Relaxed structures: amorphous SiO2/HfO2 with an oxide layer of 50% Be and 50% Ta

Each slab has the added oxide between SiO2 below and HfO2 above. Learned potentials melted, quenched and relaxed it. DFT then relaxed only its middle, for up to 12 steps.

A slab (Be4Hf24O110Si24Ta4), relaxed in r2SCAN:
166
Lattice="10.5 0 0 0 10.5 0 0 0 28" pbc="T T F"
O 8.543 4.627 5.148
O 1.223 1.496 5.179
O 0.797 4.043 5.172
O 10.306 6.548 5.17
O 5.775 4.204 5.409
O 3.434 2.932 5.463
O 0.224 9.252 5.508
Si 10.056 5 5.652
Si 1.808 2.898 5.788
Si 1.114 0.074 5.96
Si 7.151 4.893 5.972
O 6.842 6.506 6.004
O 2.092 7.518 6
O 2.669 10.062 6.014
Si 0.482 7.724 6.052
O 4.549 8.046 6.31
Si 4.738 3.371 6.366
Si 3.081 8.616 6.648
Si 5.918 7.465 6.941
O 5.706 2.26 7.136
O 0.391 0.531 7.329
O 10.038 4.964 7.284
O 1.788 3.089 7.425
O 7.397 4.171 7.419
O 6.677 8.809 7.423
O 8.363 1.619 7.513
O 4.088 4.281 7.562
O 0.072 7.45 7.628
Si 7.131 2.637 7.903
Si 9.507 0.617 8.136
O 5.611 6.534 8.233
O 2.691 8.867 8.213
O 8.942 9.605 8.241
Si 2.647 4.184 8.298
O 1.87 5.605 8.287
Si 0.286 5.98 8.308
Si 7.537 9.067 8.768
O 9.925 1.254 9.513
O 6.8 2.334 9.482
O 7.733 7.648 9.467
Si 6.569 6.527 9.625
O 2.936 3.549 9.728
Si 2.823 9.403 9.731
O 10.08 5.822 9.761
O 6.88 10.169 9.759
O 4.032 10.442 9.821
O 7.44 5.192 9.937
Si 6.866 1.089 10.529
O 1.538 10.147 10.494
Si 8.939 5.012 10.596
O 3.137 8.012 10.581
O 9.324 3.46 10.66
Be 4.165 0.935 10.891
Si 9.568 1.894 10.916
O 5.852 7.007 11.02
Si 2.74 3.385 11.298
O 8.183 1.228 11.447
O 2.897 1.699 11.506
O 5.574 1.129 11.569
Si 1.647 0.523 11.938
O 0.272 1.454 11.864
O 1.334 3.946 11.853
O 8.81 5.532 12.143
O 3.71 4.314 12.181
Si 3.042 8.011 12.183
O 2.783 9.603 12.516
Si 6.023 7.413 12.582
O 2.017 6.885 12.73
O 7.22 3.492 13.003
O 6.921 8.746 12.964
Be 5.569 0.894 13.135
O 4.466 7.749 13.054
Si 7.788 5.016 13.296
Ta 2.152 4.983 13.363
O 6.627 6.161 13.431
O 1.621 0.714 13.634
Be 2.953 10.311 13.945
O 6.913 0.742 13.971
O 4.304 0.788 13.968
O 2.72 3.192 14.252
O 0.668 4.437 14.367
Si 7.203 9.621 14.351
O 9.366 1.921 14.45
O 3.498 5.749 14.552
Ta 7.702 2.656 14.692
O 8.414 4.576 14.747
Hf 0.849 2.377 14.777
O 8.708 9.476 15.019
O 2.881 9.211 15.087
O 5.785 3.171 15.327
Hf 3.986 2.231 15.36
O 6.105 9.112 15.409
Ta 3.658 7.363 15.472
O 2.237 1.439 16.115
O 2.229 7.081 16.515
O 0.081 2.756 16.634
O 7.828 3.08 16.686
O 4.873 6.356 16.689
O 7.619 0.52 16.851
Ta 9.252 9.717 16.867
O 0.501 0.014 16.971
O 4.415 0.787 17.007
Hf 5.864 4.439 17.049
Hf 2.553 9.993 17.043
O 3.884 3.656 17.076
O 7.624 5.578 17.053
O 4.187 8.718 17.094
O 10.186 8.099 17.25
Hf 9.412 4.414 17.272
O 0.823 5.092 17.379
Hf 5.984 9.685 17.411
O 7.818 8.655 17.638
Be 2.17 4.451 17.979
Hf 0.573 1.75 18.346
Hf 0.868 6.929 18.324
Hf 7.654 1.823 18.441
Hf 3.978 2.127 18.542
O 5.921 3.002 18.488
Hf 7.472 6.896 18.538
Hf 4.091 7.188 18.514
O 2.29 8.373 18.647
O 2.116 3.066 18.7
O 9.334 0.411 18.78
O 2.432 0.59 18.837
O 9.359 3.073 18.781
O 2.626 5.683 18.908
O 5.815 5.65 18.926
O 9.382 5.941 18.884
O 5.82 8.202 18.855
O 6.038 0.493 18.983
O 0.645 1.629 20.578
O 4.152 1.626 20.572
O 7.657 1.626 20.573
O 0.655 6.881 20.587
O 4.161 6.88 20.578
O 7.656 6.879 20.582
O 0.652 4.355 20.776
O 4.155 4.352 20.763
O 7.655 4.351 20.772
O 0.65 9.601 20.778
O 4.151 9.6 20.772
O 7.655 9.598 20.774
Hf 2.401 0.218 21.061
Hf 5.904 0.214 21.055
Hf 9.401 0.218 21.062
Hf 2.406 5.471 21.062
Hf 5.905 5.47 21.06
Hf 9.403 5.471 21.068
Hf 0.651 2.883 22.162
Hf 4.153 2.883 22.154
Hf 7.652 2.878 22.159
Hf 0.652 8.134 22.172
Hf 4.154 8.132 22.165
Hf 7.653 8.131 22.168
O 2.401 1.591 22.529
O 5.904 1.587 22.524
O 9.399 1.588 22.535
O 2.411 6.839 22.537
O 5.904 6.836 22.538
O 9.402 6.838 22.544
O 2.406 4.031 22.584
O 5.9 4.029 22.585
O 9.401 4.03 22.592
O 2.402 9.282 22.592
O 5.903 9.28 22.588
O 9.401 9.282 22.596

A slab (Be4Hf24O110Si24Ta4), relaxed in r2SCAN:
166
Lattice="10.5 0 0 0 10.5 0 0 0 29" pbc="T T F"
O 4.267 8.167 5.427
O 5.078 5.465 5.48
O 4.216 2.88 5.555
O 3.462 0.288 5.67
O 1.594 2.156 5.949
O 9.48 2.924 5.867
O 6.843 3.628 5.919
Si 5.203 6.975 6.106
O 1.657 8.867 6.066
Si 3.172 1.799 6.226
Si 5.261 3.991 6.18
O 6.788 7.422 6.208
Si 3.259 9.254 6.177
O 10.28 0.239 6.302
O 8.656 5.58 6.389
O 9.494 8.159 6.438
Si 0.085 1.847 6.498
Si 8.335 3.964 6.494
Si 0.212 9.227 6.789
Si 8.275 7.118 6.87
O 4.516 6.729 7.546
O 3.715 9.208 7.747
O 3.427 1.845 7.837
O 4.916 3.97 7.792
O 0.013 2.103 8.1
O 8.313 3.641 8.074
O 0.502 9.185 8.408
O 8.092 7.309 8.49
Si 3.869 7.798 8.545
Si 4.4 2.756 8.766
Si 9.313 2.744 8.968
O 2.362 7.375 8.973
O 5.733 1.923 9.161
O 10.382 6.777 9.359
Si 0.973 7.969 9.412
O 8.326 1.783 9.85
O 10.105 3.838 9.855
Si 8.897 7.163 9.875
O 4.743 8.022 9.906
O 3.609 3.208 10.105
Si 6.824 2.256 10.312
O 6.842 3.847 10.553
O 9.023 8.559 10.748
O 8.306 6.007 10.825
O 1.077 8.416 10.961
Si 0.213 4.001 11.31
O 5.736 6.043 11.312
Si 4.702 7.266 11.349
Si 7.056 5.171 11.437
O 1.29 2.778 11.533
O 3.238 6.68 11.492
Si 2.953 2.985 11.564
O 1.014 5.357 11.592
O 6.281 1.574 11.67
Si 10.278 9.017 11.724
O 0.244 0.07 11.838
O 3.151 1.535 12.239
O 9.559 3.678 12.354
O 3.208 4.279 12.491
Si 2.376 5.724 12.451
O 5.06 8.174 12.66
Ta 1.432 0.979 13.048
O 7.341 4.744 12.986
O 6.905 9.972 13.005
Si 6.279 0.946 13.14
O 7.534 7.499 13.244
O 9.982 8.45 13.223
Si 6.355 8.555 13.542
Si 8.844 4.466 13.56
O 9.573 5.91 13.781
O 2.091 6.485 13.805
O 2.187 10.049 13.888
O 10.155 1.251 13.961
Si 8.987 7.403 13.966
O 5.002 1.008 14.125
O 7.264 1.815 14.127
Be 1.15 5.916 14.846
O 1.915 1.816 14.869
O 8.984 3.603 14.871
O 1.172 4.389 14.859
Ta 8.897 1.625 15.227
O 6.209 8.647 15.188
O 8.694 7.622 15.546
Ta 2.455 0.14 15.806
Hf 5.681 2.017 15.761
Be 7.666 8.739 16.027
O 8.388 10.356 16.02
O 4.124 3.087 16.081
O 0.574 6.676 16.083
O 4.052 9.838 16.132
Hf 1.401 3.294 16.306
Be 5.067 8.715 16.298
O 1.09 9.565 16.252
O 7.517 2.61 16.577
O 10.138 2.039 16.687
Be 1.048 8.039 16.721
O 10.379 4.433 17.444
Hf 9.519 6.376 17.385
O 2.36 1.457 17.472
O 5.077 7.785 17.505
O 5.342 1.375 17.608
O 7.593 8.469 17.61
O 2.284 7.774 17.739
O 2.457 4.501 17.766
O 7.968 4.921 17.757
O 10.238 8.248 17.842
Ta 8.856 3.146 18.006
O 5.046 4.77 17.95
Hf 8.97 9.922 18.084
Hf 4.074 2.993 18.183
Hf 3.834 6.411 18.242
O 8.246 1.27 18.462
O 0.123 2.772 19.229
O 0.054 6.281 19.203
O 0.112 10.194 19.229
Hf 6.387 8.2 19.308
Hf 6.401 1.041 19.397
Hf 1.48 1.121 19.383
Hf 1.135 4.609 19.36
Hf 6.56 4.903 19.386
Hf 1.231 8.25 19.364
O 5.377 9.904 19.506
O 5.492 2.904 19.625
O 8.047 3.353 19.748
O 5.2 6.538 19.722
O 2.689 2.887 19.8
O 2.535 6.373 19.844
O 7.758 6.534 19.806
O 7.901 9.749 19.817
O 2.507 9.896 19.832
O 1.458 1.195 21.472
O 6.708 1.192 21.473
O 1.458 4.693 21.474
O 6.706 4.694 21.474
O 1.458 8.194 21.472
O 6.708 8.19 21.472
O 3.986 1.194 21.673
O 9.238 1.191 21.672
O 3.986 4.697 21.672
O 9.236 4.688 21.673
O 3.987 8.194 21.671
O 9.237 8.191 21.67
Hf 2.876 2.945 21.957
Hf 8.125 2.939 21.958
Hf 2.875 6.446 21.957
Hf 8.126 6.441 21.957
Hf 2.876 9.943 21.957
Hf 8.126 9.942 21.957
Hf 0.214 1.189 23.06
Hf 5.461 1.192 23.06
Hf 0.212 4.689 23.06
Hf 5.461 4.694 23.061
Hf 0.211 8.19 23.059
Hf 5.463 8.192 23.059
O 1.509 2.941 23.43
O 6.756 2.942 23.429
O 1.51 6.444 23.431
O 6.76 6.445 23.432
O 1.509 9.941 23.43
O 6.758 9.945 23.429
O 4.316 2.946 23.485
O 9.568 2.939 23.485
O 4.318 6.446 23.484
O 9.569 6.44 23.482
O 4.317 9.942 23.484
O 9.568 9.94 23.484

A slab (Be4Hf24O110Si24Ta4), relaxed in r2SCAN:
166
Lattice="10.5 0 0 0 10.5 0 0 0 29" pbc="T T F"
O 6.141 0.869 5.476
O 4.824 8.987 5.597
O 6.362 3.542 5.703
O 5.346 5.989 5.654
O 8.602 1.873 5.763
O 3.577 0.885 6.097
Si 7.016 2.098 6.103
Si 4.957 0.007 6.204
O 0.947 1.643 6.237
O 10.083 3.88 6.226
O 1.465 5.712 6.331
O 9.335 6.486 6.287
Si 5.143 7.518 6.264
Si 9.977 2.309 6.572
Si 5.979 4.816 6.633
O 6.708 7.78 6.745
Si 10.425 5.354 6.783
Si 2.174 0.802 6.917
O 1.809 9.721 6.889
O 3.753 7.246 7.127
Si 7.979 6.825 7.163
O 7.331 5.355 7.352
Si 2.366 6.455 7.481
O 6.782 2.084 7.716
O 5.356 10.391 7.802
O 5.014 4.557 7.913
O 1.222 7.476 8.027
O 9.706 1.882 8.118
Si 1.21 9.049 8.236
O 10.347 5.186 8.398
O 2.41 1.189 8.513
O 8.545 7.534 8.482
O 10.334 9.829 8.512
Si 6.513 0.741 8.573
O 2.702 5.34 8.608
O 7.905 10.429 8.591
Si 9.359 0.531 8.953
Si 4.13 4.897 9.229
O 2.1 9.438 9.587
O 8.14 5.236 9.834
O 6.004 1.459 9.914
Si 9.763 4.887 9.868
Si 2.353 0.518 9.99
O 4.077 3.466 10.038
Si 8.496 6.841 9.993
O 4.731 6.056 10.17
O 9.252 1.066 10.522
O 10.266 3.6 10.603
Si 4.75 2.12 10.688
Be 0.058 2.154 10.701
O 10.003 6.377 10.669
O 3.72 0.873 10.761
O 1.18 1.207 10.823
O 7.629 7.711 10.976
O 7.22 10.204 11.324
O 5.156 8.343 11.449
Si 4.681 6.769 11.646
Si 8.679 0.158 11.81
Si 6.676 8.741 11.793
O 9.661 9.382 11.978
O 5.351 2.539 12.133
O 3.236 6.659 12.281
O 5.93 6.137 12.503
Be 10.13 5.903 12.646
Be 1.849 6.351 12.714
O 1.017 5.002 12.959
O 8.632 5.691 13.002
O 0.593 7.322 12.952
O 8.726 1.046 13.133
Si 0.046 8.827 13.228
O 6.981 8.828 13.368
O 2.61 1.795 13.482
Si 7.119 5.699 13.526
Si 5.168 3.246 13.553
Be 1.448 0.886 13.743
O 3.862 4.152 13.692
O 1.105 9.898 13.716
O 6.545 4.17 13.932
Hf 2.007 3.536 14.027
O 0.361 1.923 14.388
O 9.54 8.452 14.513
Si 9.319 1.504 14.592
O 5.449 2.207 14.805
O 7.018 6.606 14.893
O 8.465 2.801 15.017
Hf 7.527 8.446 15.182
O 9.009 0.367 15.728
O 1.877 6.558 15.834
Ta 6.803 3.067 15.865
O 2.207 3.963 16.005
Hf 0.06 7.364 15.999
O 9.518 5.747 16.091
O 6.085 9.524 16.164
O 5.734 4.538 16.45
O 8.73 8.314 17.027
O 6.513 1.704 17.233
Ta 2.146 5.297 17.257
O 7.99 3.655 17.444
O 0.735 9.129 17.372
O 3.949 6.521 17.583
O 3.817 9.301 17.63
Hf 9.439 10.317 17.642
O 0.521 1.196 17.722
O 3.955 1.223 17.714
Ta 5.592 10.363 17.724
O 0.509 6.542 17.873
Hf 9.185 5.263 18.032
O 7.215 6.296 18.038
Hf 2.238 0.049 18.061
O 0.707 4.18 18.133
Ta 5.449 5.383 18.12
O 3.555 4.255 18.345
O 7.491 10.145 18.287
Hf 7.483 2.533 19.108
Hf 7.685 8.144 19.084
O 5.701 8.92 19.141
Hf 0.268 2.588 19.223
Hf 4.113 2.551 19.224
O 5.839 3.827 19.244
Hf 3.861 7.895 19.188
Hf 0.563 7.947 19.289
O 9.454 9.162 19.432
O 9.148 1.297 19.462
O 2.215 1.601 19.618
O 9.116 3.808 19.572
O 9.217 6.649 19.643
O 2.179 9.266 19.577
O 5.721 1.28 19.658
O 5.374 6.492 19.739
O 2.24 6.636 19.688
O 0.442 2.506 21.326
O 3.935 2.508 21.324
O 7.443 2.505 21.323
O 0.44 7.755 21.321
O 3.935 7.757 21.321
O 7.443 7.755 21.319
O 0.446 5.227 21.517
O 3.943 5.231 21.516
O 7.445 5.229 21.511
O 0.444 10.479 21.516
O 3.943 10.482 21.515
O 7.444 10.48 21.517
Hf 2.193 1.1 21.809
Hf 5.694 1.097 21.807
Hf 9.195 1.097 21.808
Hf 2.193 6.348 21.807
Hf 5.695 6.347 21.802
Hf 9.196 6.346 21.804
Hf 0.444 3.762 22.91
Hf 3.943 3.765 22.907
Hf 7.445 3.763 22.904
Hf 0.443 9.01 22.906
Hf 3.943 9.014 22.905
Hf 7.444 9.01 22.904
O 2.192 2.472 23.28
O 5.693 2.473 23.275
O 9.194 2.47 23.279
O 2.196 4.914 23.337
O 5.697 4.913 23.331
O 9.193 4.912 23.333
O 2.191 7.722 23.277
O 5.694 7.721 23.27
O 9.193 7.718 23.273
O 2.195 10.163 23.335
O 5.693 10.161 23.334
O 9.194 10.16 23.335

A slab (Be4Hf24O110Si24Ta4), relaxed in r2SCAN:
166
Lattice="10.5 0 0 0 10.5 0 0 0 29" pbc="T T F"
O 1.266 4.502 5.377
O 0.423 7.21 5.486
O 9.204 5.132 5.554
O 2.024 1.841 5.703
O 6.231 4.824 5.742
O 7.524 7.031 5.811
O 1.295 9.807 5.77
Si 0.225 5.643 5.942
O 9.134 9.117 5.925
O 6.347 9.361 5.892
O 3.734 3.728 6.086
Si 7.704 5.474 6.149
Si 2.143 3.384 6.206
Si 0.193 8.676 6.21
O 3.873 10.435 6.294
Si 2.305 0.413 6.436
Si 7.675 8.526 6.372
Si 4.957 4.532 6.77
Si 5.14 9.681 6.967
O 4.251 5.845 7.409
O 0.579 5.734 7.535
O 1.551 3.405 7.748
O 7.866 5.01 7.697
O 4.654 8.32 7.706
O 0.396 8.59 7.802
O 2.048 0.667 8.02
O 5.615 3.677 7.987
O 7.579 8.41 7.998
O 5.914 10.472 8.169
O 7.849 2.363 8.436
Si 7.139 3.821 8.516
Si 4.088 7.032 8.496
Si 1.022 4.642 8.66
O 2.556 7.418 8.847
Si 7.001 9.549 8.992
O 10.371 1.392 9.21
Si 1.189 8.236 9.15
O 8.235 10.469 9.383
Si 1.341 0.718 9.451
Si 8.779 1.474 9.501
O 10.212 4.656 9.663
O 2.154 5.143 9.655
O 4.489 6.321 9.919
O 1.347 9.657 9.944
O 6.941 4.241 10.069
O 0.265 7.331 10.089
O 6.649 8.629 10.322
O 2.283 1.656 10.353
O 8.439 6.36 10.503
Si 10.089 5.999 10.61
Si 3.336 5.449 10.745
O 8.579 1.911 11.038
O 3.683 3.912 11.107
Si 7.447 5.13 11.28
Si 7.437 7.607 11.323
Si 2.591 2.75 11.512
O 6.498 6.346 11.824
O 1.125 3.267 11.972
O 0.017 5.738 12.126
O 2.863 6.229 12.073
O 8.361 4.366 12.298
O 8.421 8.191 12.368
Si 8.813 1.211 12.505
O 9.685 10.4 12.514
O 3.474 2.019 12.649
Be 9.691 8.922 12.838
O 7.284 1.024 13.128
Ta 10.207 4.045 13.129
O 9.553 2.308 13.441
O 1.985 0.123 13.521
O 0.521 8.329 13.523
Si 3.298 0.999 13.852
Hf 2.135 6.378 13.922
O 4.566 10.425 13.922
O 1.252 4.521 14.179
Si 1.533 9.299 14.328
O 2.893 8.303 14.467
Ta 6.427 0.244 14.588
O 9.287 4.701 14.825
O 3.411 5.418 14.984
O 5.966 8.703 14.959
Be 4.306 9.033 15.009
O 3.253 1.834 15.233
O 8.593 7.727 15.151
O 7.91 10.054 15.512
Hf 2.521 3.804 15.806
O 0.659 6.484 15.821
O 1.183 9.77 15.841
O 5.987 1.362 15.979
Ta 9.318 6.194 16.023
Si 7.307 8.423 15.956
O 0.741 2.736 16.107
Be 9.784 3.3 16.351
O 3.957 9.741 16.36
O 7.219 6.685 16.726
O 9.063 1.99 16.825
Be 2.464 9.389 16.77
Hf 0.448 1.039 17.291
Hf 4.155 1.046 17.328
O 3.558 2.965 17.358
O 9.493 4.566 17.361
O 6.927 9.135 17.419
O 2.107 4.838 17.534
O 2.297 8.065 17.675
Hf 7.762 0.712 17.752
O 9.661 7.159 17.784
O 9.534 10.136 17.8
O 2.277 0.226 17.857
O 6.073 4.349 18.021
Hf 1.056 6.47 18.061
O 5.837 0.829 18.47
Ta 6.722 6.079 18.478
O 0.594 2.397 18.822
O 5.253 7.161 18.781
O 7.813 2.348 19.132
Hf 2.576 3.573 19.196
Hf 9.434 3.632 19.232
Hf 9.43 8.663 19.311
Hf 6.016 9.004 19.278
Hf 5.731 2.982 19.444
Hf 2.224 9.172 19.375
O 3.936 2.037 19.501
O 7.661 7.582 19.478
O 0.699 4.907 19.686
O 7.858 4.978 19.747
O 0.772 7.661 19.673
O 4.163 9.731 19.736
O 7.784 10.118 19.713
O 4.199 4.598 19.811
O 0.582 10.177 19.824
O 5.955 3.642 21.406
O 9.451 3.646 21.403
O 2.451 3.651 21.403
O 2.446 8.897 21.402
O 5.953 8.893 21.408
O 9.443 8.896 21.406
O 2.452 0.921 21.604
O 5.952 0.918 21.611
O 9.45 0.921 21.607
O 2.449 6.173 21.588
O 5.949 6.167 21.596
O 9.447 6.17 21.592
Hf 0.698 5.056 21.881
Hf 4.197 5.054 21.886
Hf 7.699 5.051 21.886
Hf 0.699 10.307 21.892
Hf 4.199 10.307 21.898
Hf 7.7 10.304 21.899
Hf 2.452 2.392 22.988
Hf 5.953 2.389 22.993
Hf 9.453 2.392 22.991
Hf 2.448 7.637 22.982
Hf 5.95 7.634 22.986
Hf 9.448 7.635 22.985
O 0.703 1.241 23.419
O 4.201 1.24 23.425
O 7.703 1.238 23.427
O 0.701 3.681 23.354
O 4.199 3.68 23.358
O 7.703 3.679 23.361
O 0.699 6.485 23.408
O 4.196 6.485 23.412
O 7.698 6.483 23.413
O 0.694 8.926 23.357
O 4.194 8.925 23.36
O 7.697 8.923 23.366

A slab (Be4Hf24O110Si24Ta4), relaxed in r2SCAN:
166
Lattice="10.5 0 0 0 10.5 0 0 0 29" pbc="T T F"
O 4.432 2.27 5.463
O 1.666 3.479 5.579
O 6.175 0.134 5.748
O 9.395 3.806 5.807
O 7.003 2.709 5.88
O 8.606 9.774 6.131
Si 5.783 1.675 6.19
Si 3.135 2.977 6.196
O 7.207 5.324 6.422
O 6.801 7.912 6.404
Si 0.353 3.848 6.531
Si 7.929 3.869 6.533
O 0.163 8.031 6.454
Si 7.053 9.508 6.574
O 0.58 0.2 6.688
O 3.737 4.37 6.761
O 2.503 6.864 6.907
Si 10.016 9.482 6.871
O 0.433 5.36 7.148
O 2.725 1.775 7.201
Si 6.63 6.561 7.309
Si 0.928 6.899 7.36
Si 3.577 5.791 7.506
O 5.041 6.431 7.598
Si 1.262 1.297 7.691
O 0.365 2.667 7.677
O 5.627 1.62 7.824
O 8.175 3.65 8.12
O 6.676 9.743 8.147
O 9.646 9.429 8.439
O 7.392 6.573 8.754
Si 6.426 0.661 8.882
O 2.892 5.455 8.938
O 0.65 7.372 8.916
O 1.536 0.612 9.119
O 7.923 1.244 9.144
Si 8.411 2.76 9.471
Si 10.269 8.504 9.634
O 9.966 2.555 9.969
O 5.502 0.511 10.181
Si 8.078 6.634 10.223
Si 0.767 1.596 10.399
O 8.959 7.966 10.36
O 7.255 3.338 10.49
Si 3.243 5.825 10.451
O 4.857 5.91 10.564
O 8.98 5.361 10.706
O 2.708 7.308 10.716
O 5.313 8.513 10.816
O 0.709 8.97 10.885
O 2.06 2.387 10.952
O 3.16 9.917 11.048
Si 4.77 9.98 11.171
O 4.682 2.997 11.349
Si 2.206 8.651 11.409
O 2.714 4.776 11.533
O 7.078 6.806 11.465
Si 5.517 7.058 11.475
O 0.077 0.775 11.605
Si 3.127 3.23 11.847
Si 6.248 3.203 11.753
Si 9.436 5.126 12.266
O 0.175 6.18 12.549
O 6.843 1.907 12.553
O 9.541 3.595 12.662
O 5.149 10.382 12.694
O 6.404 4.452 12.779
O 4.908 7.025 12.972
O 2.342 8.389 13.01
O 7.737 10.015 13.111
Hf 9.847 10.48 13.196
Si 6.482 0.553 13.348
O 3.046 2.917 13.412
O 8.579 5.84 13.578
O 9.466 8.378 13.667
Be 8.988 2.9 13.858
Si 9.939 6.815 13.897
Be 8 8.804 14.098
Ta 3.577 7.568 14.224
O 0.92 10.36 14.296
O 9.223 1.458 14.392
Ta 6.706 4.693 14.699
O 6.244 0.864 14.893
O 2.938 6.002 14.912
O 8.088 3.407 15.113
O 5.134 3.915 15.238
O 0.192 6.479 15.226
O 3.147 0.735 15.258
Hf 3.377 2.778 15.349
O 4.681 8.624 15.299
O 7.45 8.766 15.441
O 6.757 6.183 15.712
O 2.247 8.227 15.748
Be 8.539 1.984 15.758
Be 1.604 6.403 15.767
Ta 1.671 10.084 15.966
O 1.641 3.233 16.092
Hf 4.964 10.478 16.198
O 0.031 9.139 16.608
O 4.668 1.882 16.986
Hf 6.922 7.984 17.088
O 8.974 1.769 17.215
O 1.872 6.29 17.329
O 1.173 0.871 17.357
O 3.229 9.864 17.435
O 5.064 6.98 17.6
O 8.716 6.984 17.622
Hf 0.44 2.845 17.678
Hf 3.214 7.809 17.703
O 5.874 9.645 17.657
Ta 10.035 8.38 18.228
O 8.303 9.338 18.196
O 10.084 4.569 18.335
O 6.951 4.519 18.613
O 1.607 8.611 18.727
O 1.84 3.594 18.81
Hf 5.004 2.163 18.891
O 4.377 3.959 18.897
Hf 8.653 0.695 18.979
Hf 1.482 5.435 19.112
Hf 8.498 5.575 19.08
Hf 5.314 5.653 19.113
Hf 1.705 0.104 19.168
O 6.912 1.62 19.532
O 10.423 1.745 19.51
O 3.312 6.644 19.509
O 10.236 9.846 19.456
O 3.33 1.33 19.593
O 10.362 6.838 19.585
O 6.919 6.9 19.629
O 1.618 0.353 21.239
O 5.12 0.357 21.239
O 8.626 0.352 21.24
O 1.617 5.603 21.24
O 5.116 5.605 21.238
O 8.626 5.604 21.24
O 1.618 2.881 21.436
O 5.115 2.884 21.432
O 8.615 2.881 21.437
O 1.614 8.131 21.439
O 5.114 8.132 21.436
O 8.612 8.13 21.438
Hf 3.366 1.769 21.723
Hf 6.864 1.771 21.724
Hf 10.366 1.768 21.723
Hf 3.363 7.02 21.725
Hf 6.863 7.019 21.726
Hf 10.364 7.018 21.726
Hf 1.617 4.354 22.824
Hf 5.115 4.355 22.823
Hf 8.618 4.354 22.824
Hf 1.615 9.605 22.825
Hf 5.115 9.606 22.824
Hf 8.616 9.604 22.825
O 3.365 0.4 23.196
O 6.867 0.399 23.194
O 10.367 0.398 23.197
O 3.367 3.209 23.249
O 6.863 3.21 23.248
O 10.367 3.208 23.247
O 6.866 5.649 23.195
O 10.368 5.649 23.199
O 3.365 5.651 23.197
O 10.363 8.458 23.249
O 3.366 8.46 23.25
O 6.861 8.458 23.252
